Relaxed structures: LaGaO3/PbTiO3 on K0.5Ag0.5NbO3(001)

Each layer is strained to the substrate's lattice, and an alloy is one ordered cell. In a superlattice, the layers' middles were held while the interfaces relaxed.

Bulk LaGaO3, strained in its (001) plane, started from a⁻a⁻c⁻ tilts (LaGaO3), relaxed in r2SCAN:
{"group": "Imma", "cell": {"a": 5.603, "b": 7.651, "c": 5.603}, "sites": [["Ga", "4a", 0, 0, 0], ["La", "4e", 0, 0.25, 0.5059], ["O", "4e", 0, 0.25, 0.0758], ["O", "8g", 0.25, 0.0404, 0.75]]}

A superlattice of the two layers (11 Ga, 11 La, 72 O, 13 Pb and 13 Ti atoms), relaxed in r2SCAN:
120
Lattice="5.603 0 0 0 5.603 0 0 0 46.5094" pbc="T T T"
Ga 0 5.533 0.006
O 4.158 1.387 0.287
O 4.235 4.155 0.31
O 0.362 0.062 1.94
La 5.59 2.699 1.919
O 2.461 2.841 1.942
La 2.805 5.49 1.914
O 4.051 1.257 3.563
O 4.348 4.053 3.561
Ga 5.589 0.012 3.842
Ga 2.814 2.809 3.86
O 1.252 1.562 4.122
O 1.553 4.36 4.111
La 2.771 0.143 5.754
O 3.207 2.737 5.764
La 0.031 2.946 5.756
O 5.2 5.535 5.757
O 1.268 1.539 7.377
O 1.534 4.34 7.377
Ga 0 0 7.672
Ga 2.801 2.801 7.672
O 4.069 1.263 7.967
O 4.335 4.064 7.967
O 0.409 0.067 9.59
La 5.573 2.664 9.59
O 2.393 2.869 9.59
La 2.831 5.466 9.59
O 4.069 1.263 11.213
O 4.335 4.064 11.213
Ga 0 0 11.508
Ga 2.801 2.801 11.508
O 1.268 1.539 11.802
O 1.534 4.34 11.802
La 2.772 0.137 13.425
O 3.21 2.734 13.425
La 0.03 2.939 13.425
O 5.194 5.536 13.425
O 1.258 1.545 15.042
O 1.538 4.345 15.056
Ga 5.597 0.002 15.339
Ga 2.805 2.797 15.338
O 4.056 1.248 15.63
O 4.338 4.059 15.637
O 0.391 0.074 17.249
O 2.412 2.843 17.245
La 5.584 2.67 17.26
La 2.823 5.462 17.268
O 4.08 1.275 18.908
O 4.325 4.051 18.914
Ga 2.777 2.79 19.164
Ga 5.599 5.595 19.163
O 1.228 1.549 19.432
O 1.469 4.274 19.38
Pb 2.736 0.128 20.999
O 3.104 2.756 21.116
La 5.597 2.937 21.053
O 5.357 5.507 21.124
O 1.329 1.408 22.825
O 1.384 4.126 22.863
Ti 5.575 0.134 23.013
Ti 2.82 2.935 23.015
O 4.187 1.344 23.156
O 4.249 4.1 23.162
Pb 2.811 0.249 25.016
O 2.642 2.692 24.992
Pb 0.024 3.038 25.009
O 0.155 5.505 24.994
Ti 0.009 0.131 26.947
O 4.185 1.32 26.857
O 4.207 4.131 26.858
Ti 2.805 2.936 26.952
O 1.417 1.322 27.052
O 1.383 4.124 27.053
Pb 2.812 0.176 28.924
O 2.93 2.725 28.911
Pb 0.013 2.979 28.928
O 5.468 5.527 28.912
O 1.399 1.402 30.772
O 1.402 4.204 30.772
Ti 0 0 30.871
Ti 2.801 2.801 30.871
O 4.201 1.399 30.97
O 4.204 4.201 30.97
O 0.134 0 32.826
Pb 2.812 0 32.826
O 2.668 2.802 32.826
Pb 5.593 2.801 32.826
O 4.201 1.399 34.681
O 4.204 4.201 34.681
Ti 0 0 34.781
Ti 2.801 2.801 34.781
O 1.399 1.402 34.88
O 1.402 4.204 34.88
Pb 2.791 0 36.735
O 5.469 0 36.735
Pb 0.01 2.802 36.735
O 2.935 2.801 36.735
O 1.387 1.477 38.597
O 1.416 4.278 38.6
Ti 2.81 2.684 38.683
Ti 5.595 5.483 38.699
O 4.205 1.459 38.777
O 4.196 4.257 38.772
Pb 0.011 2.544 40.645
Pb 2.769 5.353 40.648
O 0.128 0.098 40.655
O 2.68 2.902 40.655
O 4.224 1.475 42.514
O 4.182 4.268 42.519
Ti 2.815 2.654 42.599
Ti 5.581 5.452 42.647
O 1.392 1.479 42.711
O 1.415 4.276 42.717
Pb 5.599 2.559 44.546
O 5.439 0.096 44.568
O 2.984 2.874 44.57
Pb 2.753 5.37 44.564
O 1.374 1.467 46.421
O 1.489 4.251 46.42
Ti 2.766 2.734 46.501
